Relaxed structures: F-43m InP(111)B on Pnma BiF3(100)

4 cells of InP(111)B on 2 of BiF3(100), with [1-10] along [01-1]; the film is strained by +5.0% and −0.9% in the plane and −1.1% along its normal. The learned potential PET-MAD placed the film on the substrate, for up to three pairs of terminations. DFT then relaxed up to 6 Å on each side of the interface, with the rest of the substrate held and the rest of the film rigid, and the same atoms of each slab alone.

The interface (24 Bi, 72 F, 28 In and 28 P atoms), relaxed in r2SCAN+rVV10:
152
Lattice="4.3694 7.1461 0 -4.3694 7.1461 0 0 0 56" pbc="T T F"
F -1.573 3.282 6.808
F -1.559 7.443 6.815
F 2.811 7.443 6.815
F -1.573 10.428 6.808
Bi -2.371 5.362 7.285
Bi 1.998 5.362 7.285
F 0.526 1.796 7.89
F 0.526 8.943 7.89
F -0.335 5.355 8.029
F -0.335 12.502 8.029
Bi -1.587 8.937 8.536
Bi 2.782 8.937 8.536
F 1.818 4.114 9.048
F -2.555 6.609 9.049
F 1.814 6.609 9.049
F 1.818 11.26 9.048
F -0.393 3.136 10.27
F -0.397 7.588 10.27
F 3.972 7.588 10.27
F -0.393 10.282 10.27
Bi 0.252 5.361 10.584
Bi 0.252 12.507 10.584
F -2.428 8.933 11.352
F 1.942 8.933 11.352
F -1.874 5.36 11.495
F 2.495 5.36 11.495
Bi -0.295 1.787 12.269
Bi -0.295 8.933 12.269
F 0.427 4.059 12.496
F -3.943 6.66 12.496
F 0.427 6.66 12.496
F 0.427 11.205 12.496
F -1.758 3.087 13.664
F -1.758 7.632 13.664
F 2.611 7.632 13.664
F -1.758 10.233 13.664
Bi -2.48 5.36 13.891
Bi 1.89 5.36 13.891
F 0.3 1.786 14.678
F 0.3 8.933 14.678
F -0.3 5.36 14.872
F -0.3 12.506 14.872
Bi -1.89 8.933 15.659
Bi 2.48 8.933 15.659
F 1.758 4.059 15.886
F -2.611 6.66 15.886
F 1.758 6.66 15.886
F 1.758 11.205 15.886
F -0.427 3.087 17.055
F -0.427 7.632 17.055
F 3.943 7.632 17.055
F -0.427 10.233 17.055
Bi 0.295 5.36 17.282
Bi 0.295 12.506 17.282
F -2.484 8.933 18.068
F 1.885 8.933 18.068
F -1.885 5.36 18.263
F 2.485 5.36 18.263
Bi -0.295 1.787 19.049
Bi -0.295 8.933 19.049
F 0.427 4.059 19.276
F -3.943 6.66 19.276
F 0.427 6.66 19.276
F 0.427 11.205 19.276
F -1.758 3.087 20.445
F -1.758 7.632 20.445
F 2.611 7.632 20.445
F -1.758 10.233 20.445
Bi -2.48 5.36 20.672
Bi 1.89 5.36 20.672
F 0.26 1.839 21.449
F 0.253 8.891 21.456
F -0.323 5.329 21.734
F -0.36 12.485 21.653
Bi -1.747 8.88 22.45
Bi 2.632 8.982 22.468
F 1.722 4.079 22.635
F 1.738 6.639 22.643
F -2.698 6.659 22.572
F 1.671 11.2 22.575
F -0.454 3.14 23.782
F -0.457 7.59 23.776
F 3.903 7.598 23.809
F -0.475 10.261 23.808
Bi 0.394 5.366 23.999
Bi 0.155 12.507 23.973
F -1.944 5.351 24.698
F 2.443 5.367 24.947
F 1.699 8.632 25.308
F -2.677 9.281 25.449
F -3.63 6.717 26.1
F 0.726 11.159 26.118
Bi -0.241 1.687 26.209
Bi -0.216 9.027 26.157
F -0.398 3.954 26.317
F -0.357 6.747 26.295
In -2.01 5.364 26.782
P 2.41 5.406 28.495
P 0.252 8.969 28.826
P 0.274 1.798 28.853
P -1.984 5.45 29.194
In 0.4 6.501 29.635
In -1.923 10.278 29.621
In 2.446 10.075 29.672
In 0.015 13.644 29.684
P 0.214 6.473 32.202
P -1.98 10.037 32.179
P 2.39 10.027 32.217
P 0.192 13.619 32.232
In 0.202 4.03 33.013
In -1.983 7.603 33.013
In 2.387 7.603 33.013
In 0.202 11.176 33.013
P 0.202 4.072 35.566
P -1.983 7.645 35.566
P 2.386 7.645 35.566
P 0.202 11.218 35.566
In 0.202 1.648 36.373
In -1.983 5.221 36.373
In 2.387 5.221 36.373
In 0.202 8.794 36.373
P 0.202 1.69 38.926
P -1.983 5.263 38.926
P 2.386 5.263 38.926
P 0.202 8.836 38.926
In 0.202 6.412 39.732
In -1.983 9.985 39.732
In 2.387 9.985 39.732
In 0.202 13.558 39.732
P 0.202 6.454 42.286
P -1.983 10.027 42.286
P 2.386 10.027 42.286
P 0.202 13.6 42.286
In 0.202 4.03 43.092
In -1.983 7.603 43.092
In 2.387 7.603 43.092
In 0.202 11.176 43.092
P 0.205 3.979 45.65
P -1.98 7.552 45.639
P 2.389 7.553 45.639
P 0.205 11.141 45.642
In 0.206 8.702 46.397
In 0.205 1.528 46.466
In -1.992 5.133 46.481
In 2.402 5.133 46.476
P 0.206 1.184 49.047
P 0.205 8.656 49.006
P -2.146 5.203 49.075
P 2.561 5.203 49.071
In 0.207 6.06 49.152
In -2.154 9.866 49.164
In 2.563 9.863 49.165

The strained slab of F-43m InP(111)B alone (28 In and 28 P atoms), relaxed in r2SCAN+rVV10:
56
Lattice="4.3694 7.1461 0 -4.3694 7.1461 0 0 0 35.84" pbc="T T F"
In 0.11 4.201 7.153
P 0.109 8.974 8.146
P 0.11 1.942 8.443
P -1.927 5.319 8.389
P 2.146 5.32 8.389
In 0.11 13.661 8.867
In 0.109 6.742 9.31
In -1.913 10.032 9.282
In 2.132 10.03 9.282
P 0.109 13.617 11.561
P 0.109 6.485 11.827
P -2.073 10.052 11.813
P 2.292 10.052 11.813
In 0.109 4.041 12.549
In -2.075 7.614 12.549
In 2.294 7.614 12.549
In 0.109 11.187 12.549
P 0.109 4.083 15.103
P -2.075 7.656 15.103
P 2.294 7.656 15.103
P 0.109 11.229 15.103
In 0.109 1.659 15.909
In -2.075 5.232 15.909
In 2.294 5.232 15.909
In 0.109 8.805 15.909
P 0.109 1.701 18.462
P -2.075 5.274 18.462
P 2.294 5.274 18.462
P 0.109 8.847 18.462
In 0.109 6.423 19.268
In -2.075 9.996 19.268
In 2.294 9.996 19.268
In 0.109 13.569 19.268
P 0.109 6.465 21.822
P -2.075 10.038 21.822
P 2.294 10.038 21.822
P 0.109 13.611 21.822
In 0.109 4.041 22.628
In -2.075 7.614 22.628
In 2.294 7.614 22.628
In 0.109 11.187 22.628
P 0.112 3.99 25.186
P -2.073 7.563 25.175
P 2.296 7.564 25.175
P 0.113 11.152 25.178
In 0.113 8.713 25.933
In 0.112 1.54 26.003
In -2.084 5.144 26.017
In 2.31 5.145 26.012
P 0.112 8.668 28.542
P 0.114 1.195 28.584
P -2.239 5.214 28.611
P 2.468 5.215 28.607
In 0.114 6.071 28.688
In -2.247 9.877 28.7
In 2.471 9.874 28.701

The interface (24 Bi, 72 F, 28 In and 28 P atoms), relaxed in r2SCAN+rVV10:
152
Lattice="4.3694 7.1461 0 -4.3694 7.1461 0 0 0 57.6" pbc="T T F"
F -2.059 8.926 7.206
F 2.31 8.926 7.206
Bi -0.276 1.781 8.368
F -3.933 6.705 8.446
F 0.437 6.705 8.446
Bi -0.276 8.927 8.368
F 0.428 4.011 8.45
F 0.428 11.158 8.45
F -1.708 3.041 9.648
F -1.705 7.671 9.649
F 2.664 7.671 9.649
F -1.708 10.187 9.648
Bi -2.752 5.353 9.753
Bi 1.617 5.353 9.753
F 0.304 1.781 10.684
F 0.304 8.927 10.684
F -0.289 5.359 10.822
F -0.289 12.505 10.822
Bi -1.926 8.929 11.649
Bi 2.443 8.929 11.649
F 1.73 4.055 11.822
F -2.634 6.655 11.823
F 1.735 6.655 11.823
F 1.73 11.202 11.822
F -0.427 3.087 13.032
F -0.427 7.632 13.032
F 3.943 7.632 13.032
F -0.427 10.233 13.032
Bi 0.295 5.36 13.259
Bi 0.295 12.506 13.259
F -2.484 8.933 14.046
F 1.885 8.933 14.046
F -1.885 5.36 14.24
F 2.485 5.36 14.24
Bi -0.295 1.787 15.027
Bi -0.295 8.933 15.027
F 0.427 4.059 15.254
F -3.943 6.66 15.254
F 0.427 6.66 15.254
F 0.427 11.205 15.254
F -1.758 3.087 16.423
F -1.758 7.632 16.423
F 2.611 7.632 16.423
F -1.758 10.233 16.423
Bi -2.48 5.36 16.649
Bi 1.89 5.36 16.649
F 0.3 1.786 17.436
F 0.3 8.933 17.436
F -0.3 5.36 17.63
F -0.3 12.506 17.63
Bi -1.89 8.933 18.417
Bi 2.48 8.933 18.417
F 1.758 4.059 18.644
F -2.611 6.66 18.644
F 1.758 6.66 18.644
F 1.758 11.205 18.644
F -0.427 3.087 19.813
F -0.427 7.632 19.813
F 3.943 7.632 19.813
F -0.427 10.233 19.813
Bi 0.295 5.36 20.04
Bi 0.295 12.506 20.04
F -2.484 8.933 20.826
F 1.885 8.933 20.826
F -1.885 5.36 21.021
F 2.485 5.36 21.021
Bi -0.295 1.787 21.807
Bi -0.295 8.933 21.807
F 0.431 4.043 22.008
F -3.816 6.677 22.021
F 0.367 6.684 22.048
F 0.457 11.196 22.028
F 2.676 7.596 23.108
F -1.742 3.113 23.185
F -1.762 10.203 23.2
Bi -2.553 5.323 23.424
Bi 1.741 5.333 23.572
F -1.791 7.612 23.558
F 0.416 8.991 24.073
F -0.333 5.358 24.316
F 0.481 1.857 24.354
F -0.156 12.535 24.4
Bi 2.393 8.816 25.101
Bi -1.878 9.153 25.242
F 1.741 6.705 25.381
F 1.707 4.066 25.452
F 1.905 10.954 25.792
F -2.698 7.48 26.371
F 0.654 8.79 26.713
F 3.162 8.623 27.285
Bi -0.345 6.127 27.545
F -0.305 11.163 27.518
Bi -0.405 13.363 27.534
F -0.51 4.016 27.657
F 1.793 5.774 27.917
In 1.721 10.368 27.888
F -2.586 5.468 27.972
P -2.563 9.902 29.736
P -0.406 6.363 30.155
P -0.362 13.511 30.159
P 1.774 9.994 30.303
In -0.216 3.848 30.859
In 1.802 7.499 30.86
In -2.571 7.663 30.892
In -0.577 11.011 30.895
P -0.375 3.887 33.424
P -2.568 7.458 33.438
P 1.8 7.456 33.422
P -0.397 11.037 33.446
In -0.384 1.45 34.238
In -2.569 5.023 34.238
In 1.8 5.023 34.238
In -0.385 8.596 34.238
P -0.385 1.492 36.791
P -2.569 5.065 36.791
P 1.8 5.065 36.791
P -0.385 8.638 36.791
In -0.385 6.214 37.597
In -2.569 9.787 37.597
In 1.8 9.787 37.597
In -0.385 13.36 37.597
P -0.385 6.256 40.151
P -2.569 9.829 40.151
P 1.8 9.829 40.151
P -0.385 13.402 40.151
In -0.384 3.832 40.957
In -2.569 7.405 40.957
In 1.8 7.405 40.957
In -0.384 10.978 40.957
P -0.385 3.874 43.511
P -2.569 7.447 43.511
P 1.8 7.447 43.511
P -0.385 11.02 43.511
In -0.384 1.45 44.317
In -2.569 5.023 44.317
In 1.8 5.023 44.317
In -0.385 8.596 44.317
P -0.382 1.399 46.875
P -2.567 4.972 46.864
P 1.803 4.973 46.864
P -0.381 8.562 46.867
In -0.381 6.122 47.622
In -2.553 9.7 47.701
In 1.791 9.7 47.706
In -0.382 13.241 47.691
P -0.382 6.077 50.231
P -2.395 9.77 50.295
P 1.637 9.769 50.3
P -0.38 12.897 50.272
In -0.38 3.481 50.377
In -2.741 7.286 50.389
In 1.977 7.284 50.39

The interface (24 Bi, 72 F, 28 In and 28 P atoms), relaxed in r2SCAN+rVV10:
152
Lattice="4.3694 7.1461 0 -4.3694 7.1461 0 0 0 57.6" pbc="T T F"
F -2.059 8.926 6.613
F 2.31 8.926 6.613
Bi -0.276 1.781 7.776
Bi -0.276 8.927 7.776
F 0.428 4.011 7.858
F -3.933 6.705 7.854
F 0.437 6.705 7.854
F 0.428 11.158 7.858
F -1.708 3.041 9.056
F -1.705 7.671 9.057
F 2.664 7.671 9.057
F -1.708 10.187 9.056
Bi -2.752 5.353 9.161
Bi 1.617 5.353 9.161
F 0.304 1.781 10.091
F 0.304 8.927 10.091
F -0.289 5.359 10.229
F -0.289 12.505 10.229
Bi -1.926 8.929 11.056
Bi 2.443 8.929 11.056
F 1.73 4.055 11.229
F -2.634 6.655 11.231
F 1.735 6.655 11.231
F 1.73 11.202 11.229
F -0.427 3.087 12.44
F -0.427 7.632 12.44
F 3.943 7.632 12.44
F -0.427 10.233 12.44
Bi 0.295 5.36 12.667
Bi 0.295 12.506 12.667
F -2.484 8.933 13.453
F 1.885 8.933 13.453
F -1.885 5.36 13.648
F 2.485 5.36 13.648
Bi -0.295 1.787 14.434
Bi -0.295 8.933 14.434
F 0.427 4.059 14.661
F -3.943 6.66 14.661
F 0.427 6.66 14.661
F 0.427 11.205 14.661
F -1.758 3.087 15.83
F -1.758 7.632 15.83
F 2.611 7.632 15.83
F -1.758 10.233 15.83
Bi -2.48 5.36 16.057
Bi 1.89 5.36 16.057
F 0.3 1.786 16.844
F 0.3 8.933 16.844
F -0.3 5.36 17.038
F -0.3 12.506 17.038
Bi -1.89 8.933 17.825
Bi 2.48 8.933 17.825
F 1.758 4.059 18.052
F -2.611 6.66 18.052
F 1.758 6.66 18.052
F 1.758 11.205 18.052
F -0.427 3.087 19.22
F -0.427 7.632 19.22
F 3.943 7.632 19.22
F -0.427 10.233 19.22
Bi 0.295 5.36 19.447
Bi 0.295 12.506 19.447
F -2.484 8.933 20.234
F 1.885 8.933 20.234
F -1.885 5.36 20.428
F 2.485 5.36 20.428
Bi -0.295 1.787 21.215
Bi -0.295 8.933 21.215
F 0.419 4.062 21.415
F 0.459 6.627 21.39
F -3.871 6.69 21.353
F 0.516 11.22 21.35
F -1.692 10.321 22.481
F -1.762 3.119 22.631
F -1.728 7.569 22.59
F 2.655 7.616 22.632
Bi 1.963 5.247 22.701
Bi -2.397 5.455 22.689
F -0.195 12.577 23.43
F 0.217 1.892 23.643
F 0.474 8.917 23.57
F -0.233 5.335 23.701
Bi 2.437 8.944 24.554
F 1.755 4.151 24.887
F 1.831 6.626 24.953
F 1.831 11.179 25.047
F -2.45 6.455 25.156
Bi -2.117 8.856 25.467
Bi 0.155 5.404 25.928
Bi -0.037 12.55 25.855
F -0.149 0.521 25.998
F -0.344 7.66 26.09
F -0.501 10.26 26.07
F -0.01 3.221 26.497
F 1.828 5.335 27.388
P 2.039 8.826 27.844
P -2.249 8.905 28.189
F -0.648 5.093 28.483
P 0.278 12.384 28.48
In -0.236 2.791 28.743
In 0.021 9.874 28.95
In 2.606 6.682 28.978
In -2.142 6.579 29.173
P 0.01 2.928 31.372
P 2.23 6.423 31.486
P 0.034 10.012 31.517
P -2.088 6.478 31.665
In 0.031 0.51 32.296
In -2.149 3.999 32.306
In 2.211 3.984 32.289
In 0.107 7.622 32.34
P 0.049 0.403 34.862
P -2.136 3.976 34.862
P 2.233 3.976 34.862
P 0.049 7.549 34.862
In 0.049 5.125 35.668
In -2.136 8.698 35.668
In 2.234 8.698 35.668
In 0.049 12.271 35.668
P 0.049 5.167 38.221
P -2.136 8.74 38.221
P 2.233 8.74 38.221
P 0.049 12.313 38.221
In 0.049 2.743 39.028
In -2.136 6.316 39.028
In 2.234 6.316 39.028
In 0.049 9.889 39.028
P 0.049 2.785 41.581
P -2.136 6.358 41.581
P 2.233 6.358 41.581
P 0.049 9.931 41.581
In 0.049 0.361 42.387
In -2.136 3.934 42.387
In 2.234 3.934 42.387
In 0.049 7.507 42.387
P 0.049 0.403 44.941
P -2.136 3.976 44.941
P 2.233 3.976 44.941
P 0.049 7.549 44.941
In 0.063 12.265 45.601
In 0.049 5.123 45.682
In 2.212 8.678 45.686
In -2.089 8.676 45.956
P 0 12.243 48.114
P 0.026 5.144 48.272
P 2.207 8.692 48.27
In 2.24 6.223 48.507
P -2.041 8.594 48.63
In 0.068 2.653 48.898
In -2.235 5.959 49.327
In 0.328 10.106 49.459
P -2.357 4.065 51.066

The strained slab of F-43m InP(111)B alone (28 In and 28 P atoms), relaxed in r2SCAN+rVV10:
56
Lattice="4.3694 7.1461 0 -4.3694 7.1461 0 0 0 38.4" pbc="T T F"
P 0.099 12.372 7.622
P -2.05 8.94 7.668
P 2.248 8.941 7.668
In 0.099 2.43 8.702
In -2.57 6.716 8.702
In 2.768 6.717 8.702
In 0.098 10.034 8.699
P 0.1 2.911 11.221
P -2.06 6.415 11.197
P 2.259 6.414 11.197
P 0.1 10.006 11.254
In 0.1 0.439 12.018
In -2.109 3.993 12.021
In 2.308 3.993 12.021
In 0.1 7.589 12.016
P 0.101 0.383 14.576
P -2.084 3.956 14.576
P 2.286 3.956 14.576
P 0.101 7.529 14.576
In 0.101 5.105 15.382
In -2.084 8.678 15.382
In 2.286 8.678 15.382
In 0.101 12.251 15.382
P 0.101 5.147 17.936
P -2.084 8.72 17.936
P 2.286 8.72 17.936
P 0.101 12.293 17.936
In 0.101 2.723 18.742
In -2.084 6.296 18.742
In 2.286 6.296 18.742
In 0.101 9.869 18.742
P 0.101 2.765 21.296
P -2.084 6.338 21.296
P 2.286 6.338 21.296
P 0.101 9.911 21.296
In 0.101 0.341 22.102
In -2.084 3.914 22.102
In 2.286 3.914 22.102
In 0.101 7.487 22.102
P 0.101 0.383 24.655
P -2.084 3.956 24.655
P 2.286 3.956 24.655
P 0.101 7.529 24.655
In 0.115 12.245 25.315
In 0.102 5.103 25.396
In 2.264 8.658 25.4
In -2.037 8.656 25.671
P 0.052 12.223 27.828
P 0.079 5.124 27.987
P 2.259 8.672 27.984
In 2.292 6.204 28.221
P -1.988 8.574 28.344
In 0.121 2.633 28.612
In -2.182 5.939 29.041
In 0.381 10.086 29.173
P -2.305 4.045 30.78
